Relaxed structures from a DFT study of P on N's site next to interstitial N in GaN (P63mc)

They can include metastable forms and reference structures, such as a clean host or a free molecule. Learned potentials proposed many of the starting structures, and made any amorphous part.

A periodic cell (Ga150N150P, charge +1), relaxed in HSE06:
301
Lattice="15.9242 0 0 -7.9621 13.7908 0 0 0 15.534" pbc="T T T"
Ga 6.376 1.842 0.009
Ga 9.487 1.85 0.003
Ga 4.767 4.608 0.004
Ga -3.215 7.388 0
Ga -4.762 10.074 0.008
Ga 4.782 10.128 -0.001
Ga -3.162 12.859 0.018
Ga 3.284 1.857 0.07
Ga -6.304 12.698 0.062
P 0.315 1 0.516
N 12.772 1.828 1.93
N -1.571 4.574 1.93
N 1.609 4.587 1.925
N 7.964 4.598 1.95
N 11.156 4.589 1.94
N 0.005 7.345 1.941
N 3.189 7.351 1.949
N 6.371 7.353 1.949
N 1.598 10.11 1.947
N 3.192 12.871 1.945
N 3.247 1.829 2.014
N 6.396 1.839 1.962
N 9.564 1.842 1.954
N 4.781 4.594 1.956
N -3.178 7.337 1.951
N 9.555 7.348 1.95
N -4.758 10.079 1.961
N -1.583 10.102 1.952
N 4.78 10.106 1.953
N 7.969 10.109 1.953
N -6.302 12.806 2.023
N -3.16 12.859 1.973
N 0.013 12.87 1.952
N 6.364 12.855 1.968
N 0.183 1.755 2.065
Ga 4.838 0.903 2.625
Ga 7.98 0.913 2.597
Ga 11.153 0.912 2.585
Ga 14.332 0.875 2.621
Ga 0.041 3.676 2.566
Ga 3.201 3.677 2.61
Ga 6.377 3.677 2.594
Ga 9.555 3.679 2.584
Ga 12.748 3.67 2.577
Ga -1.581 6.428 2.586
Ga 1.6 6.432 2.577
Ga 4.782 6.436 2.588
Ga 7.961 6.435 2.587
Ga 11.147 6.43 2.583
Ga -3.165 9.172 2.596
Ga 0.011 9.188 2.582
Ga 3.189 9.19 2.584
Ga 6.373 9.191 2.587
Ga 9.559 9.185 2.592
Ga -4.716 11.895 2.636
Ga -1.567 11.939 2.596
Ga 1.602 11.948 2.581
Ga 4.774 11.94 2.587
Ga 7.972 11.942 2.605
Ga 1.77 0.823 2.753
N 7.971 0.914 4.546
N 11.158 0.919 4.535
N 0.013 3.656 4.521
N 6.373 3.673 4.546
N 9.556 3.677 4.533
N 12.748 3.672 4.529
N -1.584 6.423 4.533
N 1.597 6.422 4.532
N 4.781 6.432 4.539
N 7.963 6.434 4.538
N 11.149 6.433 4.532
N -3.173 9.183 4.545
N 0.007 9.188 4.534
N 3.188 9.189 4.535
N 6.374 9.191 4.539
N 9.561 9.19 4.545
N -1.58 11.944 4.548
N 1.598 11.948 4.534
N 4.784 11.949 4.544
N 1.639 0.892 4.646
N 4.799 0.908 4.573
N 14.349 0.919 4.552
N 3.19 3.67 4.56
N -4.751 11.933 4.58
N 7.974 11.95 4.561
Ga 0.021 1.829 5.194
Ga 3.226 1.841 5.232
Ga 6.387 1.838 5.192
Ga 9.56 1.84 5.169
Ga 12.745 1.836 5.176
Ga -1.579 4.586 5.164
Ga 1.597 4.59 5.183
Ga 4.786 4.6 5.182
Ga 7.965 4.598 5.175
Ga 11.147 4.596 5.16
Ga -3.18 7.345 5.17
Ga 0.007 7.352 5.164
Ga 3.189 7.352 5.169
Ga 6.372 7.353 5.175
Ga 9.555 7.35 5.173
Ga -4.765 10.092 5.195
Ga -1.582 10.106 5.179
Ga 1.598 10.11 5.171
Ga 4.78 10.107 5.171
Ga 7.965 10.103 5.18
Ga -6.349 12.832 5.229
Ga -3.163 12.86 5.207
Ga 0.01 12.866 5.18
Ga 3.188 12.865 5.167
Ga 6.376 12.86 5.189
N 0.003 1.838 7.149
N 6.368 1.84 7.142
N 9.549 1.842 7.118
N 12.741 1.835 7.128
N -1.584 4.595 7.119
N 1.59 4.593 7.14
N 4.778 4.598 7.133
N 7.958 4.598 7.126
N 11.139 4.601 7.108
N -3.188 7.355 7.119
N 0.002 7.359 7.114
N 3.186 7.355 7.12
N 6.368 7.355 7.127
N 9.551 7.355 7.124
N -4.777 10.111 7.143
N -1.591 10.113 7.131
N 1.593 10.114 7.123
N 4.778 10.109 7.121
N 7.962 10.11 7.132
N 0.001 12.871 7.132
N 3.181 12.868 7.115
N 6.373 12.873 7.144
N 3.19 1.836 7.174
N -6.363 12.868 7.172
N -3.181 12.87 7.156
Ga 11.132 0.913 7.74
Ga 12.729 3.688 7.727
Ga -1.592 6.446 7.74
Ga 1.592 6.445 7.749
Ga 4.767 11.946 7.748
Ga 1.592 0.919 7.795
Ga 4.785 0.916 7.793
Ga 7.961 0.918 7.765
Ga 14.332 0.921 7.773
Ga -0.001 3.676 7.775
Ga 3.193 3.68 7.774
Ga 6.37 3.68 7.769
Ga 9.55 3.68 7.754
Ga 4.777 6.438 7.763
Ga 7.959 6.436 7.762
Ga 11.143 6.438 7.753
Ga -3.182 9.193 7.765
Ga 0.002 9.196 7.76
Ga 3.184 9.194 7.757
Ga 6.367 9.192 7.763
Ga 9.554 9.189 7.767
Ga -4.769 11.946 7.791
Ga -1.587 11.949 7.775
Ga 7.967 11.941 7.773
Ga 1.591 11.95 7.762
N 4.763 0.922 9.744
N 7.945 0.92 9.716
N 11.114 0.913 9.684
N 14.32 0.928 9.75
N 3.189 3.674 9.724
N 6.362 3.68 9.721
N 9.541 3.682 9.706
N 12.712 3.701 9.668
N 4.771 6.437 9.716
N 7.955 6.439 9.714
N 11.137 6.446 9.705
N -1.6 6.463 9.688
N 1.589 6.455 9.698
N -3.19 9.206 9.715
N -0.003 9.202 9.713
N 3.18 9.199 9.709
N 6.363 9.197 9.715
N 9.551 9.196 9.717
N 4.759 11.947 9.695
N 7.972 11.947 9.721
N -4.784 11.961 9.744
N -1.597 11.956 9.726
N 1.586 11.955 9.715
N 1.566 0.934 9.77
N -0.01 3.685 9.752
Ga 9.533 1.844 10.341
Ga 12.68 1.868 10.274
Ga -1.637 4.631 10.291
Ga 1.616 4.626 10.311
Ga 11.123 4.612 10.335
Ga -3.199 7.369 10.338
Ga -0.006 7.366 10.34
Ga 3.184 7.367 10.346
Ga 9.545 7.359 10.349
Ga 1.59 10.118 10.349
Ga 4.77 10.114 10.349
Ga 6.36 12.836 10.304
Ga 3.177 12.874 10.345
Ga 3.177 1.843 10.381
Ga 6.361 1.844 10.36
Ga -0.02 1.852 10.384
Ga 4.778 4.603 10.359
Ga 7.952 4.602 10.35
Ga 6.364 7.358 10.35
Ga -4.785 10.115 10.356
Ga -1.595 10.118 10.353
Ga 7.958 10.105 10.353
Ga -6.375 12.875 10.381
Ga -3.185 12.872 10.371
Ga -0.004 12.874 10.355
N 12.63 1.891 12.2
N -1.667 4.66 12.23
N 6.361 12.806 12.24
N 3.16 1.838 12.348
N 6.349 1.846 12.311
N 9.513 1.852 12.291
N 4.768 4.6 12.313
N 7.943 4.605 12.303
N 11.112 4.618 12.29
N 1.643 4.651 12.254
N -3.213 7.38 12.289
N -0.008 7.363 12.296
N 3.189 7.373 12.298
N 6.36 7.358 12.302
N 9.538 7.362 12.302
N -4.79 10.12 12.306
N -1.598 10.119 12.306
N 1.59 10.12 12.302
N 4.771 10.114 12.301
N 7.958 10.108 12.301
N -6.375 12.893 12.348
N -3.189 12.876 12.324
N -0.005 12.876 12.308
N 3.185 12.88 12.301
N -0.061 1.881 12.498
Ga 14.118 0.829 12.725
Ga -0.008 3.901 12.763
Ga 7.939 0.922 12.941
Ga 11.089 0.93 12.93
Ga 6.36 3.682 12.947
Ga 9.529 3.686 12.934
Ga 12.697 3.702 12.899
Ga 4.772 6.443 12.94
Ga 7.95 6.441 12.939
Ga -1.625 6.486 12.926
Ga 1.602 6.48 12.938
Ga 11.128 6.452 12.933
Ga -3.194 9.209 12.938
Ga -0.003 9.207 12.938
Ga 3.184 9.205 12.943
Ga 6.362 9.194 12.939
Ga 9.547 9.194 12.946
Ga 7.96 11.937 12.941
Ga -1.591 11.954 12.95
Ga 1.589 11.957 12.94
Ga 1.601 0.915 13.018
Ga 4.776 0.919 12.962
Ga 3.186 3.684 12.952
Ga -4.771 11.945 12.955
Ga 4.764 11.938 12.958
N 13.897 0.864 14.613
Ga -0.66 2.223 14.622
N -0.097 4 14.703
N 4.805 0.909 14.913
N 7.932 0.915 14.892
N 11.021 0.919 14.881
N 3.164 3.669 14.908
N 6.352 3.679 14.902
N 9.53 3.686 14.89
N 12.716 3.699 14.868
N 4.768 6.436 14.894
N 7.949 6.439 14.892
N 11.132 6.448 14.889
N -1.632 6.523 14.877
N 1.597 6.457 14.888
N -3.178 9.201 14.889
N 0.006 9.204 14.889
N 3.19 9.203 14.894
N 6.36 9.186 14.892
N 9.554 9.189 14.9
N -4.72 11.893 14.903
N -1.579 11.948 14.901
N 7.98 11.919 14.881
N 1.597 11.951 14.892
N 4.8 11.961 14.905
N 1.775 0.805 15.066
Ga 12.56 1.855 15.517
Ga 1.575 4.613 15.507
Ga 7.943 4.607 15.532
Ga 11.112 4.616 15.52
Ga -1.676 4.728 15.526
Ga -0.001 7.372 15.52
Ga 3.187 7.369 15.531
Ga 6.359 7.355 15.531
Ga 9.538 7.354 15.532
Ga -1.586 10.113 15.532
Ga 1.598 10.118 15.527
Ga 7.948 10.092 15.53
Ga 0.008 12.87 15.532
Ga 3.192 12.871 15.52
Ga 6.428 12.95 15.528

A periodic cell (Ga150N150P, net moment 1 μB), relaxed in HSE06:
301
Lattice="15.9242 0 0 -7.9621 13.7908 0 0 0 15.534" pbc="T T T"
Ga 0.002 1.837 0.003
Ga 3.179 1.823 0.006
Ga 9.556 1.83 0.01
Ga 12.743 1.837 0.004
Ga -1.589 4.594 0.004
Ga 1.588 4.593 0.003
Ga 7.966 4.573 0.028
Ga 11.158 4.59 0.006
Ga -3.177 7.357 0.01
Ga -0.02 7.358 0.008
Ga 9.576 7.363 0.028
Ga -1.595 10.116 0
Ga -6.359 12.884 0.006
Ga -3.184 12.87 0.003
Ga -0.004 12.871 0
Ga 3.172 12.887 0.008
Ga 6.37 12.876 0.003
Ga 4.753 4.531 0.067
Ga 3.12 7.363 0.067
Ga 4.737 10.164 0.067
Ga 8.006 10.167 0.067
N 6.362 7.359 1.866
N 1.578 10.121 1.949
N 0.001 1.838 1.956
N 3.183 1.832 1.958
N 6.37 1.83 1.951
N 9.552 1.836 1.958
N 12.74 1.838 1.956
N -1.592 4.596 1.956
N 1.589 4.595 1.955
N 4.773 4.568 2.001
N 7.963 4.587 1.967
N 11.151 4.594 1.955
N -3.184 7.358 1.958
N -0.011 7.358 1.958
N 3.155 7.368 1.999
N 9.563 7.359 1.967
N -4.77 10.117 1.951
N -1.596 10.116 1.952
N 4.751 10.132 1.999
N 7.985 10.131 2.001
N -6.365 12.876 1.958
N -3.186 12.871 1.955
N -0.004 12.872 1.952
N 3.177 12.879 1.958
N 6.369 12.874 1.955
Ga 4.788 6.444 2.545
Ga 7.937 6.45 2.548
Ga 6.368 9.18 2.545
Ga 1.592 0.919 2.597
Ga 4.776 0.917 2.593
Ga 7.96 0.916 2.592
Ga 11.146 0.923 2.594
Ga 14.332 0.921 2.591
Ga -0.002 3.675 2.591
Ga 3.172 3.667 2.604
Ga 6.373 3.662 2.599
Ga 9.56 3.676 2.59
Ga 12.742 3.676 2.591
Ga -1.597 6.434 2.594
Ga 1.573 6.429 2.602
Ga 11.151 6.431 2.59
Ga -3.184 9.196 2.592
Ga -0.007 9.197 2.59
Ga 3.162 9.207 2.606
Ga 9.57 9.198 2.599
Ga -4.776 11.953 2.593
Ga -1.595 11.953 2.59
Ga 1.586 11.956 2.59
Ga 4.773 11.971 2.602
Ga 7.964 11.968 2.604
N 1.592 0.919 4.548
N 4.776 0.919 4.546
N 7.96 0.919 4.544
N 11.146 0.923 4.544
N 14.332 0.922 4.543
N -0.003 3.675 4.543
N 3.172 3.67 4.548
N 6.372 3.666 4.54
N 9.562 3.674 4.537
N 12.742 3.676 4.542
N -1.596 6.434 4.544
N 1.575 6.428 4.546
N 4.773 6.437 4.521
N 7.959 6.437 4.519
N 11.153 6.431 4.537
N -3.186 9.195 4.544
N -0.006 9.196 4.543
N 3.166 9.204 4.544
N 6.366 9.196 4.521
N 9.565 9.197 4.54
N -4.778 11.953 4.546
N -1.595 11.953 4.543
N 1.587 11.956 4.543
N 4.775 11.97 4.546
N 7.962 11.967 4.548
Ga 4.774 4.589 5.143
Ga 7.963 4.591 5.147
Ga 3.171 7.359 5.141
Ga 6.366 7.357 5.147
Ga 9.56 7.356 5.147
Ga 4.766 10.123 5.141
Ga 7.967 10.119 5.143
Ga -0.001 1.839 5.181
Ga 3.183 1.836 5.186
Ga 6.368 1.835 5.184
Ga 9.553 1.838 5.177
Ga 12.74 1.839 5.178
Ga -1.593 4.596 5.178
Ga 1.586 4.593 5.183
Ga 11.15 4.595 5.174
Ga -3.186 7.356 5.177
Ga -0.008 7.358 5.179
Ga -4.775 10.115 5.184
Ga -1.596 10.115 5.18
Ga 1.58 10.12 5.183
Ga -6.368 12.874 5.186
Ga -3.187 12.872 5.181
Ga -0.004 12.873 5.18
Ga 3.178 12.877 5.179
Ga 6.369 12.878 5.183
N 0.001 1.838 7.133
N 3.184 1.836 7.137
N 6.368 1.839 7.136
N 9.554 1.834 7.127
N 12.742 1.837 7.129
N -1.59 4.595 7.129
N 1.592 4.595 7.133
N 4.773 4.575 7.093
N 7.966 4.573 7.094
N 11.152 4.594 7.124
N -3.182 7.358 7.127
N -0.01 7.36 7.128
N 3.153 7.368 7.088
N 6.367 7.356 7.121
N 9.577 7.363 7.094
N -4.779 10.114 7.136
N -1.598 10.116 7.132
N 1.58 10.12 7.133
N 4.749 10.133 7.088
N 7.978 10.127 7.093
N -6.369 12.873 7.137
N -3.188 12.873 7.133
N -0.006 12.874 7.132
N 3.175 12.877 7.128
N 6.371 12.872 7.133
Ga 4.724 6.415 7.661
Ga 8.005 6.41 7.675
Ga 3.176 9.199 7.747
Ga 6.361 9.249 7.661
Ga 1.592 0.919 7.77
Ga 4.777 0.919 7.771
Ga 7.96 0.921 7.768
Ga 11.147 0.922 7.762
Ga 14.333 0.919 7.768
Ga 0 3.676 7.768
Ga 3.185 3.675 7.767
Ga 6.368 3.682 7.757
Ga 9.561 3.671 7.756
Ga 12.743 3.675 7.765
Ga -1.594 6.434 7.762
Ga 1.579 6.437 7.754
Ga 11.155 6.432 7.756
Ga -3.188 9.194 7.768
Ga -0.008 9.197 7.768
Ga 9.549 9.192 7.757
Ga -4.777 11.952 7.771
Ga -1.596 11.954 7.768
Ga 1.585 11.956 7.768
Ga 4.769 11.962 7.755
Ga 7.964 11.952 7.767
N 4.697 6.419 9.596
N 8.021 6.401 9.608
N 6.343 9.271 9.596
N 1.595 0.917 9.722
N 4.78 0.922 9.723
N 7.959 0.925 9.721
N 11.152 0.921 9.711
N 14.338 0.917 9.72
N 0.005 3.673 9.72
N 3.192 3.682 9.724
N 6.368 3.695 9.72
N 9.572 3.666 9.706
N 12.75 3.671 9.717
N -1.592 6.429 9.711
N 1.572 6.433 9.705
N 11.165 6.426 9.706
N -3.192 9.193 9.721
N -0.007 9.197 9.72
N 3.177 9.198 9.708
N 9.539 9.186 9.72
N -4.778 11.948 9.723
N 7.961 11.942 9.724
N -1.597 11.954 9.72
N 1.585 11.956 9.72
N 4.769 11.97 9.705
Ga 6.334 7.375 9.886
Ga 9.561 1.832 10.347
Ga 7.982 4.588 10.342
Ga 9.572 7.341 10.342
Ga -3.176 7.352 10.347
Ga -0.01 7.357 10.346
Ga 3.159 7.356 10.332
Ga 4.763 10.134 10.332
Ga 3.177 12.879 10.346
Ga 0.004 1.836 10.355
Ga 3.187 1.841 10.352
Ga 12.745 1.834 10.353
Ga 6.368 1.85 10.359
Ga -1.586 4.594 10.353
Ga 1.594 4.598 10.352
Ga 4.78 4.63 10.355
Ga 11.159 4.589 10.35
Ga -4.789 10.108 10.359
Ga -1.6 10.117 10.356
Ga 1.586 10.117 10.357
Ga 7.935 10.094 10.355
Ga -6.371 12.867 10.352
Ga -3.188 12.873 10.357
Ga -0.007 12.875 10.356
Ga 6.369 12.869 10.352
P 6.734 7.145 12.017
N 0.008 1.834 12.308
N 3.187 1.83 12.305
N 6.366 1.849 12.313
N 9.578 1.78 12.297
N 12.751 1.826 12.308
N 8.07 4.441 12.299
N -1.576 4.592 12.308
N 1.591 4.592 12.311
N 4.767 4.618 12.326
N 11.186 4.574 12.31
N 9.744 7.339 12.299
N -3.122 7.363 12.297
N -0.027 7.367 12.297
N 3.067 7.359 12.283
N -4.789 10.111 12.313
N -1.599 10.122 12.308
N 1.584 10.118 12.311
N 7.938 10.111 12.326
N 4.714 10.212 12.283
N -6.362 12.873 12.305
N -3.188 12.873 12.31
N -0.011 12.873 12.308
N 3.16 12.888 12.297
N 6.373 12.874 12.311
Ga 1.597 0.916 12.945
Ga 4.781 0.919 12.946
Ga 7.96 0.918 12.941
Ga 11.161 0.907 12.949
Ga 14.344 0.919 12.947
Ga 0.006 3.667 12.947
Ga 3.175 3.651 12.95
Ga 12.771 3.659 12.946
Ga -1.575 6.429 12.949
Ga 1.515 6.433 12.945
Ga -3.185 9.196 12.941
Ga -0.008 9.201 12.941
Ga 3.185 9.193 12.948
Ga -4.775 11.948 12.946
Ga -1.598 11.955 12.945
Ga 1.582 11.955 12.941
Ga 4.74 12.019 12.945
Ga 7.98 11.973 12.95
Ga 9.638 3.575 12.955
Ga 6.388 3.694 12.955
Ga 8.382 6.193 13.049
Ga 11.277 6.414 12.955
Ga 9.549 9.169 12.955
Ga 4.453 6.355 13.136
Ga 6.277 9.515 13.136
N 5.805 7.681 13.219
N 1.592 0.919 14.896
N 4.777 0.916 14.899
N 7.964 0.918 14.895
N 11.149 0.926 14.9
N 14.335 0.923 14.899
N 3.167 3.648 14.902
N -0.002 3.673 14.899
N 6.367 3.677 14.909
N 9.57 3.663 14.907
N 12.748 3.672 14.899
N -1.597 6.43 14.9
N 1.555 6.434 14.901
N 8.018 6.403 14.921
N 11.167 6.429 14.907
N -3.183 9.192 14.895
N -0.006 9.194 14.896
N 3.186 9.192 14.909
N 9.554 9.196 14.909
N -4.775 11.953 14.899
N -1.594 11.953 14.898
N 1.589 11.957 14.896
N 4.76 11.985 14.901
N 7.978 11.982 14.902
N 4.635 6.338 15.056
N 6.383 9.366 15.057
Ga 6.319 7.384 15.309
Ga 6.372 1.831 15.532
Ga -4.77 10.114 15.532
Ga 1.584 10.117 15.529

A periodic cell (Ga150N150P, charge -1), relaxed in HSE06:
301
Lattice="15.9242 0 0 -7.9621 13.7908 0 0 0 15.534" pbc="T T T"
Ga 0.01 1.829 0.005
Ga 3.2 1.824 0.003
Ga 6.377 1.84 0.002
Ga 12.755 1.854 0.004
Ga 1.628 4.523 0.017
Ga 4.779 4.601 0
Ga 7.962 4.597 0
Ga -3.141 7.38 -0.001
Ga -4.857 10.117 0
Ga 4.904 10.138 0.013
Ga 7.978 10.118 0.006
Ga -6.364 12.879 0.005
Ga -3.191 12.895 0.008
Ga 0.018 12.852 0.009
Ga 6.398 12.888 0.003
Ga 3.262 12.967 0.012
Ga 1.957 10.338 0.071
Ga -0.044 7.065 0.156
Ga -1.913 10.215 0.188
N -0.674 8.877 0.337
N 0.002 1.829 1.958
N 3.186 1.833 1.956
N 6.371 1.846 1.957
N 9.56 1.845 1.952
N 12.743 1.834 1.957
N 1.618 4.542 1.971
N -1.605 4.562 1.954
N 4.783 4.595 1.956
N 7.965 4.598 1.955
N 11.148 4.596 1.952
N -3.174 7.363 1.964
N 3.189 7.352 1.958
N 6.376 7.358 1.951
N 9.553 7.356 1.952
N -4.827 10.118 1.957
N 4.797 10.121 1.966
N 7.953 10.119 1.959
N 1.641 10.153 1.969
N -6.374 12.875 1.958
N -3.21 12.913 1.96
N -0.005 12.881 1.966
N 3.199 12.889 1.965
N 6.377 12.876 1.957
N 0.043 7.167 2.099
N -1.77 10.249 2.14
Ga -0.077 9.165 2.297
Ga 1.595 0.919 2.595
Ga 4.773 0.939 2.6
Ga 7.967 0.93 2.588
Ga 11.15 0.929 2.599
Ga 14.335 0.92 2.595
Ga 0.003 3.669 2.593
Ga 3.203 3.658 2.602
Ga 6.374 3.682 2.592
Ga 9.556 3.682 2.588
Ga 12.732 3.666 2.594
Ga -1.61 6.393 2.636
Ga 1.648 6.371 2.647
Ga 4.783 6.438 2.581
Ga 7.964 6.436 2.588
Ga 11.151 6.438 2.579
Ga 3.192 9.188 2.601
Ga 6.373 9.192 2.6
Ga 9.531 9.192 2.598
Ga -4.78 11.956 2.592
Ga 1.592 11.971 2.61
Ga 4.784 11.957 2.595
Ga 7.963 11.954 2.595
Ga -3.253 9.194 2.655
Ga -1.622 12.035 2.666
N -0.012 9.191 4.444
N 1.594 0.92 4.549
N 7.964 0.934 4.542
N 11.146 0.924 4.549
N 14.332 0.919 4.548
N 0 3.672 4.547
N 6.372 3.68 4.547
N 9.553 3.679 4.543
N 12.733 3.671 4.547
N 4.788 6.432 4.538
N 7.961 6.434 4.542
N 11.135 6.429 4.536
N 3.191 9.191 4.548
N 6.369 9.192 4.549
N 9.541 9.192 4.55
N -4.781 11.956 4.547
N 4.781 11.956 4.546
N 7.961 11.953 4.548
N 4.776 0.929 4.552
N 3.194 3.67 4.554
N -1.615 6.417 4.576
N 1.622 6.414 4.588
N -3.221 9.181 4.591
N -1.596 11.994 4.602
N 1.592 11.965 4.554
Ga 0.002 7.373 5.117
Ga -1.582 10.107 5.118
Ga 1.559 10.097 5.122
Ga 0 1.837 5.183
Ga 3.186 1.839 5.191
Ga 6.371 1.843 5.184
Ga 9.554 1.845 5.182
Ga 12.738 1.837 5.184
Ga -1.594 4.583 5.186
Ga 1.597 4.581 5.191
Ga 4.78 4.599 5.183
Ga 7.962 4.598 5.18
Ga 11.144 4.596 5.178
Ga -3.202 7.343 5.188
Ga 3.2 7.353 5.181
Ga 6.371 7.353 5.18
Ga 9.551 7.353 5.178
Ga -4.797 10.12 5.192
Ga 4.775 10.116 5.175
Ga 7.955 10.114 5.185
Ga -6.372 12.873 5.182
Ga -3.198 12.885 5.198
Ga 0.007 12.891 5.19
Ga 3.187 12.873 5.178
Ga 6.37 12.873 5.182
N 0 1.835 7.135
N 3.184 1.839 7.142
N 6.369 1.841 7.138
N 9.553 1.841 7.135
N 12.738 1.836 7.135
N -1.594 4.579 7.131
N 1.593 4.582 7.136
N 4.777 4.597 7.137
N 7.961 4.597 7.134
N 11.143 4.595 7.131
N -3.202 7.345 7.128
N -0.003 7.352 7.098
N 3.197 7.352 7.124
N 6.369 7.354 7.133
N 9.549 7.353 7.132
N -4.797 10.122 7.136
N -1.599 10.115 7.1
N 1.59 10.113 7.098
N 4.782 10.118 7.123
N 7.957 10.115 7.135
N -6.374 12.874 7.135
N -3.2 12.882 7.142
N 0.004 12.886 7.132
N 3.191 12.876 7.126
N 6.371 12.873 7.133
Ga -1.6 6.429 7.725
Ga 1.596 6.433 7.728
Ga -3.196 9.192 7.726
Ga -0.006 9.193 7.723
Ga 3.186 9.193 7.733
Ga -1.595 11.958 7.731
Ga 1.593 11.955 7.736
Ga 1.591 0.92 7.773
Ga 4.776 0.924 7.779
Ga 7.962 0.924 7.777
Ga 11.145 0.919 7.768
Ga 14.332 0.919 7.77
Ga 0 3.673 7.772
Ga 3.185 3.678 7.778
Ga 6.368 3.679 7.773
Ga 9.552 3.678 7.771
Ga 12.734 3.675 7.768
Ga 4.777 6.436 7.775
Ga 7.959 6.435 7.771
Ga 11.138 6.432 7.771
Ga 6.366 9.193 7.767
Ga 9.546 9.191 7.769
Ga -4.784 11.957 7.775
Ga 4.778 11.953 7.764
Ga 7.96 11.953 7.769
N 1.592 0.92 9.724
N 4.777 0.923 9.729
N 7.961 0.921 9.728
N 11.146 0.923 9.719
N 14.334 0.921 9.72
N 0.002 3.677 9.721
N 3.185 3.678 9.728
N 6.368 3.678 9.725
N 9.55 3.676 9.724
N 12.731 3.673 9.717
N -1.62 6.417 9.669
N 1.608 6.424 9.674
N 4.775 6.435 9.726
N 7.956 6.434 9.723
N 11.135 6.43 9.72
N -3.216 9.183 9.673
N -0.005 9.196 9.688
N 3.205 9.185 9.678
N 6.37 9.192 9.717
N 9.543 9.189 9.718
N -4.779 11.956 9.723
N -1.597 11.974 9.68
N 1.596 11.973 9.682
N 4.78 11.955 9.714
N 7.963 11.954 9.72
Ga -1.598 4.592 10.344
Ga -0.009 7.312 10.252
Ga -3.19 7.353 10.336
Ga -4.789 10.112 10.343
Ga -1.637 10.13 10.254
Ga 1.627 10.13 10.268
Ga 4.779 10.114 10.349
Ga -0.001 12.864 10.348
Ga 0.001 1.841 10.36
Ga 3.184 1.841 10.362
Ga 6.37 1.84 10.364
Ga 9.553 1.837 10.361
Ga 12.739 1.838 10.354
Ga 1.592 4.605 10.362
Ga 4.776 4.599 10.364
Ga 7.959 4.597 10.361
Ga 11.143 4.596 10.36
Ga 3.174 7.357 10.352
Ga 6.364 7.355 10.361
Ga 9.549 7.353 10.36
Ga 7.957 10.115 10.353
Ga -6.37 12.873 10.36
Ga -3.183 12.872 10.358
Ga 3.187 12.873 10.351
Ga 6.37 12.873 10.356
N -0.032 7.291 12.165
N -1.682 10.138 12.182
N 1.652 10.146 12.189
N 0.005 1.84 12.31
N 3.187 1.84 12.311
N 6.373 1.838 12.314
N 9.552 1.836 12.313
N 12.744 1.837 12.302
N -1.598 4.579 12.291
N 1.591 4.612 12.313
N 4.777 4.6 12.314
N 7.96 4.596 12.311
N 11.143 4.596 12.311
N -3.192 7.355 12.293
N 3.167 7.36 12.31
N 6.363 7.355 12.313
N 9.549 7.352 12.311
N -4.804 10.12 12.289
N 4.791 10.121 12.295
N 7.959 10.119 12.301
N -6.368 12.876 12.311
N -3.18 12.869 12.313
N -0.003 12.856 12.309
N 3.196 12.88 12.299
N 6.378 12.877 12.307
Ga -0.045 9.204 12.558
Ga 1.596 0.922 12.947
Ga 4.78 0.917 12.943
Ga 11.153 0.922 12.94
Ga 14.336 0.924 12.943
Ga 0.004 3.683 12.944
Ga 3.18 3.685 12.945
Ga 9.552 3.676 12.948
Ga 12.738 3.674 12.938
Ga -1.593 6.425 12.915
Ga 7.956 6.435 12.949
Ga -3.213 9.199 12.922
Ga 3.188 9.203 12.943
Ga 6.372 9.197 12.94
Ga 9.543 9.193 12.937
Ga -1.588 11.918 12.95
Ga 1.602 11.942 12.941
Ga -4.776 11.952 12.942
Ga 4.784 11.956 12.942
Ga 7.966 11.954 12.944
Ga 7.962 0.906 12.951
Ga 6.367 3.678 12.95
Ga 4.76 6.442 12.953
Ga 11.149 6.438 12.953
Ga 1.548 6.476 12.974
P 0.445 9.162 14.648
N 1.602 0.918 14.9
N 4.788 0.921 14.894
N 7.962 0.913 14.904
N 14.342 0.927 14.898
N 11.173 0.978 14.89
N 3.216 3.64 14.895
N 0.005 3.653 14.901
N 6.373 3.678 14.902
N 9.552 3.681 14.9
N 12.724 3.663 14.888
N -1.632 6.336 14.861
N 1.615 6.325 14.929
N 4.769 6.439 14.904
N 7.962 6.43 14.9
N 11.157 6.441 14.905
N -3.319 9.205 14.863
N 3.392 9.221 14.89
N 6.435 9.187 14.889
N 9.523 9.183 14.886
N -1.603 11.944 14.912
N -4.78 11.96 14.901
N 4.817 11.979 14.901
N 7.977 11.956 14.899
N 1.696 12.112 14.89
Ga 9.556 1.843 15.53
Ga -1.613 4.539 15.529
Ga 11.149 4.604 15.529
Ga 3.153 7.383 15.528
Ga 6.368 7.354 15.529
Ga 9.559 7.35 15.53
